Relaxed structures from a DFT study of Cu on Si's site at the C core of the basal 90° Shockley partial in SiC (P63mc)

They can include metastable forms and reference structures, such as a clean host or a free molecule. Learned potentials proposed many of the starting structures, and made any amorphous part.

The defect in the dipole's cell (C448CuSi447, charge +1), relaxed in r2SCAN:
896
Lattice="19.5527 -20.1928 -1.5565 17.7566 20.1928 1.5522 0 0 12.3107" pbc="T T T"
Si 8.942 -2.363 -0.183
C 8.884 -5.504 -0.063
C 17.581 -17.964 -0.016
Si 19.371 -17.341 -0.012
C 19.458 -15.449 -0.012
Si 15.94 -14.793 -0.011
Si 21.246 -14.824 -0.012
C 15.971 -12.902 -0.011
C 21.286 -12.923 -0.012
Si 14.207 -12.273 -0.012
Si 19.514 -12.288 -0.011
Si 24.854 -12.307 -0.016
C 14.204 -10.398 -0.013
C 19.521 -10.395 -0.011
C 24.865 -10.398 -0.012
Si 12.429 -9.787 -0.015
Si 17.743 -9.764 -0.011
Si 23.083 -9.755 -0.01
Si 28.433 -9.757 -0.012
C 12.409 -7.91 -0.021
C 17.719 -7.871 -0.011
C 23.075 -7.845 -0.008
C 28.441 -7.829 -0.006
Si 8.881 -7.357 -0.034
Si 14.17 -7.279 -0.013
Si 19.489 -7.24 -0.009
Si 24.857 -7.197 -0.007
Si 30.233 -7.203 -0.015
C 14.124 -5.399 -0.011
C 19.434 -5.35 -0.008
C 24.827 -5.285 -0.002
C 30.258 -5.286 -0.02
Si 10.634 -4.876 -0.019
Si 5.393 -4.835 -0.015
Si 15.872 -4.745 -0.008
Si 21.2 -4.706 -0.008
Si 32.078 -4.687 -0.011
Si 26.617 -4.617 0.032
C 5.468 -2.96 -0.009
C 10.63 -3.033 -0.011
C 15.765 -2.852 -0.001
C 21.083 -2.81 -0.011
C 32.16 -2.782 -0.017
Si 3.776 -2.249 0.01
Si 13.982 -2.247 0.002
Si 19.264 -2.196 -0.006
Si 24.64 -2.115 0.013
Si 30.372 -2.105 -0.029
C 13.771 -0.359 0.023
C 19.053 -0.311 -0.003
C 36.012 -0.303 -0.009
C 26.561 -2.682 0.092
C 4.048 -0.356 0.068
Si 5.938 0.213 0.11
Si 11.985 0.258 0.073
Si 27.169 0.539 0.371
Si 9.414 0.252 1.24
C 8.057 -3.027 1.357
Si 25.078 0.535 1.405
C 20.233 -17.981 1.529
C 22.123 -15.468 1.528
C 16.809 -15.431 1.527
Si 23.922 -14.852 1.522
Si 18.587 -14.808 1.527
C 13.327 -12.879 1.528
C 18.625 -12.912 1.527
C 23.956 -12.942 1.524
Si 16.858 -12.28 1.527
Si 22.18 -12.296 1.527
C 11.549 -10.407 1.525
C 16.86 -10.396 1.527
C 22.191 -10.396 1.528
C 27.54 -10.407 1.528
Si 9.773 -9.807 1.523
Si 15.085 -9.774 1.526
Si 20.409 -9.762 1.529
Si 25.76 -9.754 1.528
C 9.763 -7.94 1.51
C 15.061 -7.889 1.524
C 20.39 -7.862 1.53
C 25.761 -7.832 1.532
Si 11.527 -7.321 1.523
Si 16.824 -7.255 1.528
Si 22.166 -7.225 1.531
Si 27.547 -7.186 1.537
C 6.252 -5.465 1.517
C 11.503 -5.455 1.524
C 16.769 -5.368 1.53
C 22.116 -5.33 1.532
C 27.555 -5.267 1.548
Si 8.021 -4.88 1.455
Si 13.239 -4.783 1.528
Si 18.525 -4.725 1.531
Si 23.89 -4.675 1.535
Si 29.382 -4.654 1.534
C 2.877 -2.877 1.539
C 13.16 -2.89 1.539
C 18.409 -2.831 1.533
C 23.773 -2.781 1.537
C 29.452 -2.757 1.533
Si 6.354 -2.37 1.522
Si 11.392 -2.3 1.526
Si 16.608 -2.214 1.539
Si 21.936 -2.174 1.533
Si 33.113 -2.171 1.526
C 1.341 -0.319 1.547
C 21.69 -0.292 1.531
C 33.359 -0.279 1.499
Si 19.893 0.329 1.54
Si 35.159 0.338 1.521
Si 29.925 0.397 1.524
C 8.985 2.122 1.45
C 3.361 2.19 1.546
C 19.726 2.221 1.543
Si 5.193 2.79 1.537
Si 10.771 2.781 1.532
Si 16.162 2.826 1.55
Si 21.471 2.865 1.541
Si 31.859 2.896 1.543
C 5.257 4.692 1.536
C 10.699 4.676 1.541
C 16.074 4.716 1.546
C 21.398 4.75 1.546
C 31.922 4.782 1.543
Si 7.059 5.322 1.521
Si 12.481 5.329 1.545
Si 17.844 5.357 1.545
Si 28.427 5.459 1.548
C 7.079 7.237 1.535
C 12.449 7.236 1.544
C 17.801 7.252 1.545
C 23.119 7.283 1.547
C 28.427 7.325 1.542
Si 10.66 7.864 1.544
Si 16.017 7.874 1.546
Si 21.342 7.885 1.545
Si 26.652 7.916 1.548
C 10.659 9.778 1.546
C 16.007 9.767 1.546
C 21.328 9.764 1.542
C 26.644 9.778 1.538
Si 14.23 10.407 1.547
Si 19.555 10.393 1.544
Si 24.867 10.379 1.54
C 24.864 12.249 1.535
C 14.25 12.312 1.549
C 19.567 12.283 1.544
Si 16.037 12.93 1.547
Si 21.34 12.889 1.542
C 16.092 14.824 1.548
C 21.378 14.769 1.542
Si 17.885 15.448 1.548
Si 16.251 17.995 1.55
Si 27.659 -2.091 1.608
C 11.16 -0.408 1.598
C 16.389 -0.329 1.556
Si 3.146 0.3 1.561
Si 14.573 0.291 1.58
C 14.391 2.184 1.556
C 30.084 2.291 1.558
C 24.912 2.387 1.552
Si 26.663 2.992 1.602
C 26.666 4.849 1.574
Si 23.149 5.403 1.552
C 18 17.344 1.552
C 6.737 -0.533 1.748
C 28.155 -0.237 1.738
C 8.262 -0.524 2.454
Si 8.802 -2.354 2.893
Si 8.88 -7.342 3.043
C 8.874 -5.478 3.016
Si 10.614 -4.829 3.046
Si 24.68 -2.119 3.045
C 24.408 -0.236 3.002
C 30.819 -0.247 3.015
Si 22.553 0.36 3.05
Si 7.944 2.737 2.987
C 7.958 4.651 3.038
C 17.577 -17.963 3.065
Si 19.369 -17.341 3.068
C 19.456 -15.449 3.067
Si 15.951 -14.78 3.067
Si 21.244 -14.824 3.067
C 15.978 -12.895 3.067
C 21.285 -12.922 3.066
Si 14.21 -12.275 3.068
Si 19.512 -12.288 3.067
Si 24.857 -12.314 3.063
C 14.207 -10.4 3.066
C 19.521 -10.396 3.068
C 24.867 -10.402 3.067
Si 12.432 -9.792 3.063
Si 17.742 -9.766 3.067
Si 23.085 -9.757 3.068
Si 28.433 -9.758 3.069
C 12.416 -7.921 3.057
C 17.718 -7.872 3.067
C 23.075 -7.846 3.069
C 28.441 -7.83 3.077
Si 14.173 -7.282 3.061
Si 19.488 -7.241 3.069
Si 24.857 -7.199 3.07
Si 30.233 -7.203 3.078
C 14.13 -5.403 3.061
C 19.432 -5.351 3.071
C 24.83 -5.289 3.071
C 30.26 -5.287 3.085
Si 5.399 -4.826 3.061
Si 15.873 -4.745 3.069
Si 21.198 -4.708 3.071
Si 32.084 -4.694 3.075
Si 26.62 -4.619 3.077
C 5.483 -2.948 3.068
C 10.567 -2.931 3.052
C 15.768 -2.851 3.076
C 21.076 -2.815 3.071
C 32.18 -2.8 3.078
C 26.569 -2.687 3.079
Si 3.771 -2.252 3.074
Si 13.982 -2.245 3.082
Si 19.261 -2.198 3.074
Si 30.41 -2.109 3.07
C 3.966 -0.354 3.103
C 13.706 -0.362 3.138
C 19.043 -0.314 3.073
C 35.996 -0.301 3.072
Si 5.756 0.239 3.129
Si 0.495 0.322 3.087
Si 17.246 0.313 3.086
Si 32.563 0.363 3.051
C 6.073 2.128 3.066
C 11.674 2.127 3.097
C 17.073 2.206 3.085
C 22.355 2.247 3.082
C 32.712 2.257 3.076
C 27.528 2.379 3.149
Si 2.488 2.831 3.087
Si 13.464 2.791 3.096
Si 18.829 2.844 3.081
Si 24.072 2.93 3.102
Si 34.487 2.872 3.075
Si 29.278 3.001 3.093
C 13.384 4.687 3.086
C 18.744 4.731 3.083
C 24.032 4.802 3.101
C 29.301 4.854 3.083
Si 9.764 5.289 3.073
Si 15.164 5.34 3.086
Si 20.503 5.374 3.084
Si 25.784 5.445 3.107
Si 31.071 5.438 3.082
C 9.761 7.214 3.081
C 15.125 7.242 3.084
C 20.464 7.262 3.083
C 25.771 7.313 3.091
Si 7.98 7.868 3.077
Si 13.337 7.866 3.086
Si 18.685 7.878 3.083
Si 23.995 7.902 3.086
Si 29.312 7.92 3.082
C 13.333 9.771 3.086
C 18.671 9.764 3.083
C 23.983 9.769 3.08
Si 11.554 10.424 3.086
Si 16.898 10.4 3.084
Si 22.21 10.386 3.081
C 11.567 12.346 3.088
C 16.916 12.298 3.085
C 22.214 12.266 3.08
Si 18.695 12.915 3.084
Si 23.987 12.859 3.074
Si 13.364 12.954 3.086
C 18.747 14.805 3.085
C 13.408 14.853 3.086
Si 20.528 15.421 3.083
Si 15.217 15.468 3.086
C 15.324 17.367 3.086
Si 18.901 17.977 3.092
Si 11.842 0.23 3.186
Si 27.875 0.566 3.444
Si 8.329 0.222 4.261
Si 8.013 -4.871 4.548
C 8.046 -3.009 4.479
Si 29.97 0.542 4.473
C 8.793 2.083 4.513
C 20.235 -17.98 4.607
C 22.124 -15.468 4.606
C 16.807 -15.433 4.606
Si 23.923 -14.855 4.603
Si 18.586 -14.809 4.607
C 13.323 -12.886 4.607
C 18.624 -12.913 4.606
C 23.957 -12.945 4.603
Si 16.858 -12.28 4.607
Si 22.18 -12.297 4.605
C 11.55 -10.405 4.603
C 16.86 -10.395 4.607
C 22.192 -10.397 4.606
C 27.539 -10.412 4.605
Si 9.773 -9.807 4.598
Si 15.085 -9.772 4.605
Si 20.41 -9.761 4.606
Si 25.761 -9.755 4.606
C 9.764 -7.939 4.584
C 15.06 -7.887 4.603
C 20.392 -7.86 4.608
C 25.76 -7.831 4.61
Si 11.528 -7.321 4.587
Si 16.823 -7.255 4.606
Si 22.169 -7.223 4.608
Si 27.543 -7.177 4.615
C 6.253 -5.465 4.593
C 11.505 -5.454 4.578
C 16.768 -5.369 4.609
C 22.123 -5.325 4.609
C 27.532 -5.243 4.627
Si 13.25 -4.798 4.601
Si 18.525 -4.725 4.61
Si 23.901 -4.668 4.608
Si 29.336 -4.603 4.61
C 2.877 -2.87 4.612
C 13.184 -2.918 4.61
C 18.408 -2.832 4.614
C 23.807 -2.766 4.6
C 29.335 -2.628 4.606
Si 11.425 -2.365 4.614
Si 6.365 -2.303 4.592
Si 16.61 -2.216 4.617
Si 21.948 -2.172 4.603
Si 33.123 -2.172 4.608
C 1.348 -0.319 4.633
C 16.404 -0.33 4.626
C 21.691 -0.292 4.58
C 33.36 -0.28 4.606
Si 14.6 0.29 4.642
Si 19.891 0.328 4.602
Si 35.157 0.338 4.616
Si 25.118 0.388 4.6
C 3.365 2.187 4.63
C 14.401 2.182 4.629
C 19.722 2.221 4.618
C 24.959 2.286 4.633
C 30.142 2.393 4.621
Si 10.688 2.691 4.605
Si 5.196 2.785 4.62
Si 16.167 2.827 4.625
Si 21.465 2.865 4.618
Si 31.893 2.939 4.617
C 10.658 4.621 4.617
C 5.259 4.685 4.618
C 16.075 4.716 4.623
C 21.395 4.751 4.622
C 26.664 4.836 4.649
C 31.942 4.811 4.619
Si 7.066 5.294 4.599
Si 12.457 5.3 4.621
Si 17.844 5.358 4.622
Si 23.142 5.416 4.628
Si 28.427 5.449 4.631
C 7.083 7.219 4.613
C 12.438 7.218 4.622
C 17.801 7.252 4.622
C 23.116 7.291 4.625
C 28.427 7.319 4.623
Si 10.655 7.858 4.62
Si 16.016 7.872 4.623
Si 21.34 7.889 4.623
Si 26.653 7.914 4.626
C 10.658 9.774 4.623
C 16.007 9.767 4.623
C 21.327 9.766 4.62
C 26.644 9.777 4.616
Si 14.23 10.407 4.624
Si 19.556 10.394 4.622
Si 24.868 10.381 4.617
C 14.249 12.313 4.625
C 19.568 12.285 4.622
C 24.866 12.253 4.612
Si 16.037 12.931 4.624
Si 21.341 12.892 4.618
C 16.09 14.825 4.625
C 21.382 14.774 4.619
Si 17.884 15.449 4.624
C 17.995 17.348 4.628
Si 16.245 17.995 4.627
Si 27.378 -2.063 4.674
C 6.59 -0.41 4.669
Si 3.157 0.298 4.65
Si 26.67 2.974 4.676
C 11.047 -0.533 4.814
C 26.893 -0.231 4.799
C 9.519 -0.556 5.426
Si 8.98 -2.382 5.926
C 17.581 -17.964 6.141
Si 19.372 -17.342 6.146
C 19.458 -15.45 6.145
Si 15.94 -14.793 6.144
Si 21.246 -14.825 6.146
C 15.971 -12.902 6.144
C 21.286 -12.924 6.145
Si 14.207 -12.273 6.144
Si 19.514 -12.288 6.145
Si 24.856 -12.314 6.141
C 14.204 -10.398 6.143
C 19.521 -10.396 6.145
C 24.867 -10.402 6.144
Si 12.429 -9.788 6.141
Si 17.743 -9.764 6.145
Si 23.085 -9.757 6.145
Si 28.433 -9.759 6.143
C 12.409 -7.911 6.136
C 17.719 -7.871 6.145
C 23.075 -7.846 6.147
C 28.441 -7.831 6.149
Si 8.881 -7.354 6.12
Si 14.171 -7.281 6.143
Si 19.489 -7.24 6.147
Si 24.857 -7.198 6.149
Si 30.233 -7.203 6.14
C 8.887 -5.493 6.09
C 14.126 -5.402 6.146
C 19.434 -5.35 6.148
C 30.258 -5.287 6.136
Si 10.647 -4.885 6.13
Si 5.397 -4.824 6.122
Si 15.873 -4.747 6.149
Si 21.2 -4.706 6.147
Si 32.078 -4.687 6.144
C 10.648 -3.052 6.137
C 5.468 -2.933 6.114
C 21.083 -2.81 6.145
C 32.161 -2.782 6.139
Si 30.372 -2.105 6.127
C 24.232 -0.26 6.104
C 36.01 -0.303 6.149
C 30.641 -0.214 6.079
Si 22.489 0.351 6.13
Si 32.495 0.373 6.124
Si 7.939 2.709 6.098
C 7.962 4.629 6.14
Si 23.988 12.859 6.15
C 24.827 -5.286 6.153
Si 26.616 -4.617 6.188
C 15.769 -2.855 6.157
C 26.561 -2.683 6.247
Si 13.987 -2.254 6.159
Si 3.764 -2.243 6.151
Si 19.264 -2.197 6.151
Si 24.64 -2.115 6.168
C 4.025 -0.35 6.203
C 13.783 -0.366 6.186
C 19.053 -0.312 6.154
Si 5.867 0.245 6.218
Si 12 0.227 6.221
Si 0.495 0.322 6.165
Si 17.242 0.313 6.168
C 6.088 2.13 6.178
C 11.687 2.116 6.151
C 17.071 2.205 6.165
C 22.347 2.247 6.153
C 32.7 2.259 6.155
C 27.515 2.356 6.227
Si 2.488 2.832 6.167
Si 13.471 2.798 6.158
Si 18.829 2.842 6.161
Si 24.067 2.934 6.155
Si 29.269 2.949 6.176
Si 34.482 2.869 6.157
C 13.384 4.688 6.16
C 18.744 4.729 6.161
C 24.029 4.804 6.16
C 29.294 4.823 6.169
Si 9.762 5.279 6.152
Si 15.164 5.341 6.16
Si 20.504 5.373 6.162
Si 25.784 5.443 6.181
Si 31.065 5.427 6.159
C 9.761 7.207 6.158
C 15.125 7.241 6.161
C 20.464 7.262 6.162
C 25.77 7.312 6.167
Si 7.98 7.862 6.154
Si 13.336 7.862 6.16
Si 18.685 7.878 6.161
Si 23.995 7.902 6.163
Si 29.311 7.922 6.159
C 13.334 9.766 6.161
C 18.672 9.765 6.161
C 23.983 9.77 6.157
Si 11.556 10.417 6.162
Si 16.898 10.4 6.162
Si 22.21 10.387 6.158
C 11.573 12.334 6.165
C 16.916 12.298 6.162
C 22.215 12.268 6.156
Si 18.695 12.916 6.161
Si 13.367 12.951 6.165
C 13.414 14.85 6.168
C 18.747 14.807 6.162
Si 20.529 15.425 6.158
Si 15.22 15.467 6.165
C 15.331 17.365 6.168
Si 18.899 17.978 6.168
Si 27.169 0.539 6.526
Si 9.421 0.188 7.223
C 8.061 -2.988 7.5
Si 8.04 -4.886 7.616
Si 25.078 0.535 7.56
C 8.961 2.039 7.591
C 20.236 -17.982 7.687
C 22.125 -15.471 7.686
C 16.808 -15.431 7.682
Si 23.925 -14.858 7.682
Si 18.586 -14.807 7.682
C 13.327 -12.879 7.683
C 18.624 -12.912 7.683
C 23.957 -12.946 7.681
Si 16.857 -12.28 7.682
Si 22.181 -12.298 7.683
C 11.549 -10.406 7.681
C 16.86 -10.396 7.682
C 22.192 -10.397 7.684
C 27.541 -10.409 7.682
Si 9.773 -9.807 7.678
Si 15.085 -9.774 7.682
Si 20.409 -9.762 7.684
Si 25.761 -9.755 7.683
C 9.763 -7.938 7.665
C 15.061 -7.889 7.681
C 20.39 -7.862 7.685
C 25.761 -7.833 7.687
Si 11.528 -7.322 7.681
Si 16.824 -7.255 7.684
Si 22.167 -7.226 7.686
Si 27.547 -7.186 7.692
C 11.503 -5.455 7.684
C 6.261 -5.445 7.665
C 16.769 -5.368 7.688
C 22.117 -5.331 7.687
C 27.555 -5.267 7.703
Si 13.24 -4.784 7.684
Si 18.525 -4.725 7.688
Si 23.89 -4.675 7.69
Si 29.382 -4.654 7.689
C 2.88 -2.876 7.689
C 13.155 -2.892 7.697
C 18.408 -2.831 7.691
C 23.773 -2.781 7.692
C 29.452 -2.757 7.689
Si 6.308 -2.416 7.667
Si 11.386 -2.311 7.674
Si 16.607 -2.214 7.698
Si 21.937 -2.174 7.689
Si 33.113 -2.171 7.682
C 11.122 -0.426 7.744
C 1.344 -0.32 7.704
C 16.387 -0.329 7.716
C 21.691 -0.292 7.687
C 33.36 -0.279 7.655
Si 3.148 0.299 7.716
Si 14.57 0.29 7.741
Si 19.893 0.329 7.697
Si 35.159 0.338 7.678
Si 29.925 0.397 7.68
C 3.363 2.186 7.709
C 14.386 2.181 7.708
C 19.726 2.221 7.699
C 30.084 2.291 7.714
C 24.912 2.388 7.708
Si 10.762 2.746 7.689
Si 5.194 2.782 7.708
Si 16.16 2.825 7.703
Si 21.471 2.865 7.696
Si 31.859 2.896 7.699
C 10.686 4.648 7.694
C 5.258 4.682 7.7
C 16.072 4.714 7.7
C 21.398 4.75 7.701
C 26.666 4.849 7.729
C 31.922 4.783 7.698
Si 7.064 5.297 7.678
Si 12.474 5.315 7.7
Si 17.842 5.357 7.699
Si 23.149 5.404 7.707
Si 28.427 5.46 7.703
C 7.082 7.221 7.69
C 12.444 7.226 7.7
C 17.8 7.252 7.699
C 23.119 7.283 7.703
C 28.427 7.326 7.698
Si 10.657 7.857 7.697
Si 16.016 7.872 7.699
Si 21.343 7.886 7.7
Si 26.652 7.916 7.703
C 10.659 9.774 7.7
C 16.007 9.766 7.7
C 21.329 9.766 7.698
C 26.644 9.78 7.693
Si 14.23 10.406 7.7
Si 19.557 10.394 7.699
Si 24.867 10.381 7.694
C 14.25 12.311 7.703
C 19.569 12.286 7.699
C 24.866 12.252 7.688
Si 16.037 12.93 7.702
Si 21.343 12.893 7.695
C 16.092 14.825 7.704
C 21.383 14.777 7.695
Si 17.885 15.448 7.703
C 17.999 17.345 7.707
Si 16.25 17.995 7.706
Si 27.659 -2.091 7.763
C 6.68 -0.549 7.811
Si 26.663 2.992 7.758
C 28.155 -0.237 7.893
C 8.096 -0.747 8.169
Si 8.779 -2.364 9.103
C 17.577 -17.963 9.22
Si 19.368 -17.341 9.223
C 19.455 -15.448 9.222
Si 15.95 -14.78 9.222
Si 21.244 -14.824 9.222
C 15.978 -12.895 9.222
C 21.284 -12.923 9.221
Si 14.209 -12.275 9.223
Si 19.512 -12.288 9.222
Si 24.858 -12.313 9.217
C 14.206 -10.4 9.222
C 19.521 -10.396 9.223
C 24.868 -10.401 9.222
Si 12.432 -9.792 9.22
Si 17.742 -9.766 9.222
Si 23.085 -9.757 9.223
Si 28.433 -9.757 9.223
C 12.415 -7.92 9.215
C 17.718 -7.872 9.223
C 23.076 -7.846 9.224
C 28.441 -7.829 9.231
Si 8.881 -7.345 9.2
Si 14.172 -7.28 9.219
Si 19.489 -7.241 9.224
Si 24.858 -7.199 9.225
Si 30.233 -7.203 9.233
C 8.875 -5.475 9.176
C 14.127 -5.4 9.22
C 19.432 -5.351 9.226
C 24.83 -5.289 9.226
C 30.26 -5.287 9.24
Si 5.395 -4.841 9.219
Si 10.614 -4.828 9.205
Si 15.871 -4.743 9.226
Si 21.198 -4.708 9.226
Si 32.084 -4.695 9.23
Si 26.62 -4.619 9.232
C 5.475 -2.971 9.223
C 10.548 -2.917 9.208
C 15.761 -2.849 9.233
C 21.077 -2.815 9.227
C 32.18 -2.8 9.234
C 26.569 -2.687 9.235
Si 3.766 -2.26 9.232
Si 13.971 -2.241 9.24
Si 19.261 -2.198 9.23
Si 24.681 -2.119 9.201
Si 30.41 -2.109 9.225
C 19.043 -0.314 9.229
C 36 -0.302 9.229
C 24.409 -0.236 9.157
C 30.819 -0.247 9.17
Si 0.501 0.32 9.246
Si 17.247 0.314 9.242
Si 22.554 0.36 9.205
Si 32.562 0.363 9.207
C 6.102 2.089 9.233
C 17.073 2.207 9.239
C 22.355 2.247 9.237
C 32.712 2.257 9.231
Si 7.991 2.686 9.169
Si 2.491 2.827 9.249
Si 13.466 2.79 9.25
Si 18.829 2.845 9.235
Si 34.486 2.873 9.231
Si 29.277 3.001 9.248
C 7.97 4.627 9.197
C 13.385 4.687 9.24
C 18.744 4.732 9.237
C 29.301 4.854 9.238
Si 9.772 5.286 9.233
Si 15.165 5.34 9.239
Si 20.503 5.374 9.238
Si 31.071 5.439 9.237
C 9.762 7.212 9.235
C 15.126 7.243 9.239
C 20.464 7.263 9.238
C 25.771 7.313 9.246
Si 7.982 7.864 9.231
Si 13.339 7.869 9.238
Si 18.685 7.878 9.238
Si 23.995 7.903 9.241
Si 29.311 7.921 9.237
C 13.333 9.773 9.239
C 18.671 9.765 9.237
C 23.984 9.771 9.234
Si 11.554 10.424 9.239
Si 16.898 10.4 9.238
Si 22.211 10.389 9.236
C 11.567 12.346 9.242
C 16.916 12.298 9.24
C 22.218 12.273 9.234
Si 18.695 12.915 9.239
Si 23.992 12.864 9.225
Si 13.364 12.954 9.24
C 18.748 14.806 9.24
C 13.409 14.853 9.241
Si 20.529 15.42 9.236
Si 15.217 15.468 9.242
C 15.325 17.367 9.243
Si 18.901 17.977 9.247
C 3.984 -0.365 9.253
C 13.679 -0.359 9.294
Si 5.792 0.198 9.32
Si 11.801 0.236 9.343
C 11.673 2.129 9.255
C 27.527 2.379 9.304
Si 24.072 2.93 9.257
C 24.032 4.802 9.257
Si 25.784 5.446 9.263
Si 27.875 0.566 9.599
Si 29.969 0.543 10.628
C 9.764 -7.94 10.739
Si 11.526 -7.318 10.745
C 11.499 -5.446 10.738
Si 8.014 -4.881 10.716
C 8.035 -3.01 10.659
C 21.692 -0.292 10.736
Cu 8.199 0.444 10.715
C 8.926 2.219 10.725
C 20.235 -17.98 10.759
C 22.124 -15.468 10.758
C 16.806 -15.433 10.761
Si 23.925 -14.854 10.753
Si 18.585 -14.809 10.762
C 13.323 -12.886 10.762
C 18.624 -12.912 10.761
C 23.957 -12.943 10.755
Si 16.858 -12.279 10.762
Si 22.181 -12.297 10.759
C 11.55 -10.406 10.758
C 16.86 -10.395 10.762
C 22.192 -10.396 10.761
C 27.539 -10.407 10.758
Si 9.774 -9.808 10.754
Si 15.085 -9.772 10.76
Si 20.41 -9.761 10.762
Si 25.76 -9.752 10.761
C 15.06 -7.887 10.759
C 20.392 -7.86 10.763
C 25.759 -7.829 10.765
Si 16.823 -7.254 10.762
Si 22.169 -7.222 10.763
Si 27.543 -7.176 10.77
C 6.251 -5.468 10.753
C 16.768 -5.368 10.764
C 22.123 -5.325 10.764
C 27.532 -5.242 10.782
Si 13.243 -4.79 10.758
Si 18.524 -4.725 10.765
Si 23.902 -4.668 10.763
Si 29.336 -4.602 10.765
C 2.883 -2.874 10.773
C 13.163 -2.905 10.767
C 18.406 -2.832 10.768
C 23.807 -2.765 10.755
C 29.335 -2.628 10.761
Si 6.33 -2.35 10.772
Si 11.397 -2.348 10.781
Si 16.607 -2.214 10.772
Si 21.948 -2.172 10.759
Si 33.124 -2.172 10.764
Si 27.378 -2.063 10.83
C 6.545 -0.525 10.843
C 1.364 -0.321 10.79
C 16.398 -0.328 10.778
C 33.36 -0.28 10.761
Si 3.184 0.291 10.817
Si 14.59 0.294 10.794
Si 19.892 0.329 10.758
Si 35.158 0.339 10.771
Si 25.118 0.388 10.756
C 3.379 2.18 10.788
C 14.403 2.187 10.783
C 19.721 2.221 10.773
C 24.959 2.286 10.789
C 30.142 2.393 10.777
Si 5.216 2.766 10.79
Si 10.734 2.754 10.777
Si 16.168 2.829 10.779
Si 21.464 2.866 10.773
Si 31.892 2.939 10.772
Si 26.669 2.974 10.831
C 5.268 4.673 10.773
C 10.693 4.667 10.777
C 16.077 4.718 10.778
C 21.395 4.752 10.777
C 26.664 4.836 10.805
C 31.942 4.812 10.774
Si 7.073 5.292 10.755
Si 12.475 5.325 10.778
Si 17.845 5.359 10.777
Si 23.142 5.416 10.783
Si 28.427 5.449 10.787
C 7.085 7.22 10.765
C 12.448 7.235 10.778
C 17.802 7.253 10.777
C 23.116 7.291 10.779
C 28.427 7.319 10.778
Si 10.66 7.863 10.774
Si 16.018 7.874 10.777
Si 21.34 7.889 10.777
Si 26.652 7.915 10.782
C 10.659 9.778 10.777
C 16.007 9.768 10.777
C 21.327 9.767 10.774
C 26.644 9.778 10.771
Si 14.23 10.409 10.778
Si 19.555 10.394 10.776
Si 24.868 10.382 10.772
C 14.249 12.315 10.779
C 19.567 12.283 10.777
C 24.866 12.257 10.765
Si 16.037 12.931 10.779
Si 21.34 12.889 10.775
C 16.092 14.826 10.78
C 21.38 14.769 10.773
Si 17.885 15.449 10.78
C 17.999 17.347 10.785
Si 16.247 17.995 10.783
C 10.977 -0.508 10.999
C 26.893 -0.231 10.955
C 9.529 -0.507 11.729
C 30.641 -0.214 12.234
C 24.232 -0.26 12.26
Si 0.499 0.322 12.318
Si 17.241 0.314 12.32
Si 22.489 0.351 12.285
Si 32.495 0.373 12.279
C 6.127 2.123 12.332
C 11.709 2.147 12.314
C 17.071 2.206 12.32
C 22.346 2.247 12.308
C 32.699 2.259 12.31
Si 2.489 2.831 12.319
Si 7.994 2.756 12.274
Si 13.483 2.81 12.319
Si 18.829 2.843 12.316
Si 24.066 2.934 12.311
Si 29.269 2.949 12.331
Si 34.482 2.869 12.312
C 7.969 4.67 12.303
C 13.395 4.701 12.317
C 18.744 4.73 12.316
C 24.029 4.804 12.315
C 29.294 4.822 12.324
Si 9.775 5.305 12.309
Si 15.171 5.347 12.317
Si 20.504 5.373 12.317
Si 25.784 5.443 12.336
Si 31.064 5.427 12.315
C 9.765 7.224 12.314
C 15.13 7.246 12.316
C 20.465 7.262 12.316
C 25.77 7.312 12.322
Si 7.981 7.868 12.308
Si 13.342 7.872 12.316
Si 18.685 7.878 12.316
Si 23.994 7.902 12.318
Si 29.311 7.922 12.315
C 13.336 9.773 12.317
C 18.671 9.764 12.316
C 23.983 9.77 12.312
Si 11.556 10.42 12.317
Si 16.897 10.4 12.317
Si 22.209 10.386 12.314
C 11.573 12.336 12.32
C 16.915 12.298 12.318
C 22.214 12.266 12.312
Si 18.695 12.915 12.316
Si 23.987 12.856 12.309
Si 13.367 12.951 12.321
C 18.748 14.806 12.317
C 13.415 14.85 12.323
Si 20.53 15.42 12.317
Si 15.22 15.467 12.321
C 15.331 17.365 12.323
Si 18.905 17.976 12.327
C 27.515 2.356 12.383
